Relaxed point defects in Zn2SbN3 (Cmc21)

Each is one defect in a periodic cell, named by the atoms that it adds and removes. Nearby atoms may have rearranged, and its site needn't be the most stable one. Unless it was free, the lattice is the bulk crystal's, which may come from another functional.

Sb in place of one Zn atom (N36Sb13Zn23, charge +3), loosely relaxed in r2SCAN+rVV10:
72
Lattice="9.9529 0 0 0 0 -10.7648 4.9765 8.5971 -5.3824" pbc="T T T"
N 4.999 7.673 -14.126
N 8.324 7.651 -14.115
N 11.614 7.655 -14.109
Sb 9.974 6.763 -13.505
Zn 6.726 6.655 -13.418
Zn 13.207 6.661 -13.423
N 4.957 3.779 -11.463
N 9.98 6.638 -11.464
N 8.3 3.805 -11.429
N 11.575 3.814 -11.405
N 6.646 6.682 -11.414
N 13.285 6.694 -11.418
Sb 1.691 1.922 -10.769
Sb 5.059 1.887 -10.771
Sb 9.868 4.76 -10.771
Sb 4.995 7.55 -10.809
Zn 8.192 1.942 -10.731
Zn 3.318 4.84 -10.726
Zn 6.676 4.801 -10.745
Zn 8.245 7.671 -10.736
Zn 11.679 7.676 -10.736
N 1.632 1.894 -8.759
N 4.971 1.966 -8.755
N 9.964 4.82 -8.753
N 4.993 7.678 -8.766
N 8.313 1.92 -8.735
N 3.337 4.762 -8.733
N 6.625 4.771 -8.735
N 8.325 7.629 -8.719
N 11.611 7.639 -8.729
Sb 9.886 0.978 -8.067
Sb 4.988 3.907 -8.085
Zn 6.706 6.657 -8.06
Zn 13.222 6.667 -8.071
Sb 9.975 6.767 -8.097
Zn 3.329 0.904 -8.005
Zn 6.686 0.936 -8.035
Zn 8.235 3.81 -8.037
Zn 11.676 3.867 -8.014
N 9.972 0.909 -6.058
N 4.974 3.786 -6.058
N 9.959 6.641 -6.063
N 13.28 6.698 -6.055
N 3.334 0.965 -6.023
N 6.624 0.96 -6.033
N 8.311 3.819 -6.035
N 11.592 3.816 -6.03
N 6.636 6.688 -6.045
Sb 4.989 1.849 -5.418
Zn 8.224 1.94 -5.363
Sb 9.945 4.702 -5.414
Zn 3.26 4.789 -5.367
Zn 6.699 4.78 -5.365
Sb 4.979 7.481 -5.386
Zn 1.734 1.939 -5.348
Zn 8.265 7.576 -5.345
Zn 11.667 7.643 -5.347
N 4.977 1.959 -3.377
N 6.628 4.782 -3.352
N 9.96 4.822 -3.372
N 1.655 1.914 -3.296
N 8.297 1.918 -3.339
N 3.341 4.787 -3.348
Zn 3.297 0.92 -2.762
Sb 9.937 1.016 -2.805
Zn 11.669 3.835 -2.762
Zn 6.681 0.929 -2.695
Zn 8.241 3.813 -2.684
Sb 4.987 3.899 -2.743
N 6.616 0.931 -0.673
N 10.004 0.902 -0.688
N 3.334 0.986 -0.641

One N vacancy (N71Sb24Zn48, charge +1), loosely relaxed in r2SCAN+rVV10:
143
Lattice="0 -11.4628 5.3824 9.9529 5.7314 5.3824 -9.9529 5.7314 5.3824" pbc="T T T"
N 0.031 -0.863 2.013
N -1.542 1.888 2.059
Sb 0.224 1.133 2.602
Sb 0.002 -4.699 2.657
Zn -1.678 -1.89 2.715
Zn 1.701 -1.932 2.713
Zn -3.172 0.933 2.713
Zn 3.491 0.812 2.796
N 0.007 -4.818 4.696
N -1.63 -1.901 4.729
N 1.653 -1.901 4.727
N 0.018 0.926 4.667
N -3.317 0.953 4.725
N 3.33 0.979 4.737
N -4.97 3.767 4.694
N -1.649 3.825 4.734
N 1.635 3.822 4.741
N 4.973 3.785 4.71
Sb 0.01 -0.996 5.323
Sb -4.963 1.829 5.337
Sb -0.021 -6.741 5.353
Zn -1.711 -3.784 5.395
Zn 1.715 -3.786 5.403
Zn -3.25 -0.936 5.398
Zn 3.263 -0.936 5.414
Zn -1.686 1.917 5.377
Zn 1.685 1.919 5.425
Sb 4.984 1.858 5.378
Sb -0.019 4.713 5.367
Zn -6.686 4.753 5.392
Zn -3.267 4.791 5.405
Zn 3.265 4.805 5.438
Zn 6.701 4.807 5.418
N -3.319 -6.697 7.426
N 3.344 -6.703 7.406
N 0.004 -6.626 7.393
N -4.978 -3.782 7.396
N -1.654 -3.821 7.416
N 1.646 -3.824 7.422
N 4.979 -3.775 7.39
N -6.621 -0.96 7.431
N -3.333 -0.96 7.417
N 3.343 -0.952 7.423
N 6.626 -0.955 7.424
N 0.005 -0.906 7.372
N -8.303 1.907 7.421
N -4.974 1.941 7.378
N -1.637 1.906 7.409
N 1.65 1.909 7.432
N 8.316 1.929 7.43
N 4.979 1.961 7.405
N -6.61 4.756 7.413
N -3.333 4.771 7.423
N 0.007 4.822 7.397
N 3.337 4.769 7.438
N 6.633 4.776 7.426
N -1.646 7.634 7.428
N 1.65 7.635 7.42
N -4.998 7.693 7.387
N 5.01 7.674 7.393
Sb -4.964 -7.585 8.038
Sb -0.009 -4.678 8.049
Sb -4.973 -1.843 8.038
Sb 4.984 -1.837 8.048
Sb 0.003 1.022 8.042
Sb -4.96 3.859 8.041
Sb 0.006 6.758 8.047
Zn -1.712 -7.694 8.098
Sb 4.987 -7.57 8.061
Zn -6.679 -4.816 8.076
Zn -3.262 -4.805 8.094
Zn 3.275 -4.774 8.095
Zn 6.689 -4.798 8.102
Zn -8.246 -1.915 8.079
Zn -1.709 -1.923 8.082
Zn 1.717 -1.923 8.084
Zn 8.24 -1.934 8.093
Zn -6.69 0.933 8.096
Zn -3.253 0.929 8.086
Zn 3.262 0.933 8.112
Zn 6.703 0.938 8.102
Zn -1.71 3.791 8.093
Zn 1.721 3.794 8.113
Sb 4.99 3.9 8.055
Zn -3.249 6.654 8.108
Zn 3.273 6.666 8.096
Zn 1.71 -7.385 8.189
N -6.612 -4.798 10.14
N -3.333 -4.777 10.117
N 0.001 -4.819 10.086
N 3.342 -4.78 10.112
N 6.636 -4.769 10.117
N -4.982 -1.958 10.079
N 4.979 -1.959 10.084
N -8.311 -1.891 10.145
N -1.645 -1.911 10.103
N 1.648 -1.913 10.104
N 8.308 -1.913 10.113
N 0.004 0.908 10.082
N -6.619 0.966 10.116
N -3.334 0.956 10.105
N 3.33 0.958 10.129
N 6.626 0.958 10.119
N -4.975 3.775 10.078
N -1.648 3.829 10.111
N 1.644 3.821 10.128
N 4.98 3.775 10.091
N 0.001 6.643 10.084
N -3.338 6.698 10.121
N 3.338 6.686 10.112
N 1.641 9.549 10.106
N -1.639 9.564 10.118
Zn -8.244 -3.801 10.448
Sb -4.967 -3.885 10.728
Sb 4.988 -3.895 10.738
Sb 0.002 -1.032 10.718
Sb -4.971 1.842 10.733
Sb 4.98 1.838 10.736
Sb -0.003 4.708 10.733
Zn -1.714 -3.794 10.794
Zn 1.722 -3.8 10.787
Zn 8.245 -3.796 10.827
Zn -6.674 -0.918 10.769
Zn -3.257 -0.931 10.778
Zn 3.263 -0.94 10.786
Zn 6.689 -0.932 10.791
Zn -1.716 1.935 10.769
Zn 1.715 1.935 10.807
Zn -3.262 4.802 10.792
Zn 3.263 4.799 10.792
Zn -1.709 7.671 10.796
Zn 1.721 7.66 10.786
Sb 0.007 10.432 10.755
N -3.333 -0.963 12.8
N 3.342 -0.97 12.806
N -0.001 -0.926 12.757
N -1.658 1.908 12.79
N 1.636 1.903 12.84
N 0 4.825 12.774
Sb -0.027 1.004 13.395
Zn -1.709 -1.937 13.485
Zn 1.717 -1.937 13.475
N 0.001 0.903 15.446

One N vacancy (N71Sb24Zn48, charge -1), relaxed in r2SCAN+rVV10:
143
Lattice="0 -11.4628 5.3824 9.9529 5.7314 5.3824 -9.9529 5.7314 5.3824" pbc="T T T"
N -1.639 1.922 1.942
N 1.638 1.922 1.943
N 0.001 -0.854 1.992
Sb 0.001 -4.692 2.661
Zn -3.208 0.953 2.675
Zn 3.208 0.953 2.673
Zn -1.649 -1.886 2.761
Zn 1.652 -1.887 2.759
Sb -0.001 1.107 2.797
N 0 -4.824 4.693
N -3.331 0.949 4.717
N 3.333 0.948 4.715
N -4.979 3.761 4.692
N -1.641 3.805 4.709
N 1.642 3.801 4.71
N 4.98 3.761 4.692
N -1.571 -1.873 4.769
N 1.575 -1.876 4.766
Sb 0 -6.758 5.335
Sb -4.99 1.827 5.341
Sb 4.99 1.827 5.341
Sb 0.001 4.69 5.344
Zn -1.676 -3.746 5.399
Zn 1.678 -3.746 5.399
Zn -3.211 -0.957 5.401
Zn 3.215 -0.959 5.398
Sb 0.004 -0.779 5.427
Zn -6.707 4.792 5.405
Zn -3.273 4.795 5.396
Zn 3.274 4.792 5.395
Zn 6.709 4.791 5.406
Zn -1.877 2.017 5.504
Zn 1.873 2.009 5.501
N -3.344 -6.688 7.415
N 3.346 -6.688 7.416
N 0.001 -6.645 7.375
N -4.976 -3.771 7.382
N -1.651 -3.841 7.426
N 1.653 -3.84 7.426
N 4.979 -3.771 7.382
N -6.619 -0.951 7.415
N -3.331 -0.963 7.425
N 3.333 -0.963 7.424
N 6.621 -0.951 7.415
N -8.309 1.929 7.429
N 8.311 1.93 7.431
N -4.975 1.953 7.38
N 4.977 1.953 7.379
N -6.637 4.772 7.422
N -3.334 4.754 7.416
N 0.001 4.809 7.383
N 3.336 4.754 7.415
N 6.639 4.772 7.423
N -1.642 7.624 7.423
N 1.644 7.624 7.423
N -4.97 7.679 7.382
N 4.972 7.679 7.382
N -1.628 1.89 7.454
N 1.63 1.89 7.453
N 0.001 -1.015 7.564
Zn -1.721 -7.693 8.045
Zn 1.722 -7.694 8.045
Sb -4.98 -7.581 8.034
Sb 4.982 -7.581 8.035
Sb 0.001 -4.713 8.029
Sb -4.978 -1.838 8.038
Sb 4.98 -1.838 8.037
Sb -4.995 3.892 8.036
Sb 4.997 3.892 8.036
Sb 0.001 6.746 8.046
Zn -6.689 -4.801 8.082
Zn -3.264 -4.805 8.09
Zn 3.266 -4.805 8.09
Zn 6.691 -4.802 8.083
Zn -1.72 -1.954 8.118
Zn 1.723 -1.954 8.119
Zn -8.24 -1.932 8.081
Zn 8.242 -1.932 8.081
Zn -6.702 0.941 8.099
Zn -3.271 0.922 8.105
Sb 0.001 0.941 8.054
Zn 3.273 0.921 8.104
Zn 6.703 0.941 8.099
Zn -1.71 3.794 8.111
Zn 1.712 3.793 8.109
Zn -3.264 6.654 8.085
Zn 3.265 6.654 8.085
N -6.613 -4.787 10.091
N -3.337 -4.784 10.11
N 0.001 -4.846 10.073
N 3.338 -4.786 10.11
N 6.613 -4.788 10.091
N -4.98 -1.962 10.075
N 4.98 -1.962 10.075
N -8.307 -1.894 10.086
N -1.661 -1.931 10.146
N 1.662 -1.931 10.146
N 8.307 -1.894 10.086
N 0.001 0.907 10.096
N -6.64 0.971 10.117
N -3.344 0.956 10.116
N 3.345 0.955 10.115
N 6.641 0.971 10.117
N -4.982 3.777 10.075
N -1.642 3.821 10.117
N 1.643 3.821 10.116
N 4.984 3.777 10.075
N 0 6.638 10.082
N -3.321 6.681 10.106
N 3.321 6.681 10.106
N -1.632 9.559 10.102
N 1.633 9.559 10.102
Sb -4.983 -3.897 10.726
Sb 4.984 -3.898 10.726
Zn -8.248 -3.799 10.745
Zn 8.248 -3.8 10.745
Sb 0.001 -1.046 10.713
Sb -4.991 1.843 10.728
Sb 4.992 1.843 10.728
Sb 0.001 4.708 10.736
Zn -1.717 -3.821 10.789
Zn 1.718 -3.821 10.789
Zn -6.697 -0.927 10.78
Zn -3.267 -0.937 10.792
Zn 3.268 -0.937 10.793
Zn 6.698 -0.927 10.779
Zn -1.716 1.923 10.78
Zn 1.717 1.923 10.779
Zn -3.266 4.789 10.781
Zn 3.267 4.789 10.782
Zn -1.709 7.681 10.798
Zn 1.709 7.682 10.797
Sb 0.001 10.462 10.757
N -3.329 -0.965 12.804
N 3.331 -0.965 12.805
N 0.001 -0.919 12.752
N -1.645 1.907 12.791
N 1.647 1.907 12.791
N 0.001 4.832 12.766
Sb 0.001 1.015 13.398
Zn -1.705 -1.938 13.476
Zn 1.707 -1.937 13.476
N 0 0.908 15.417
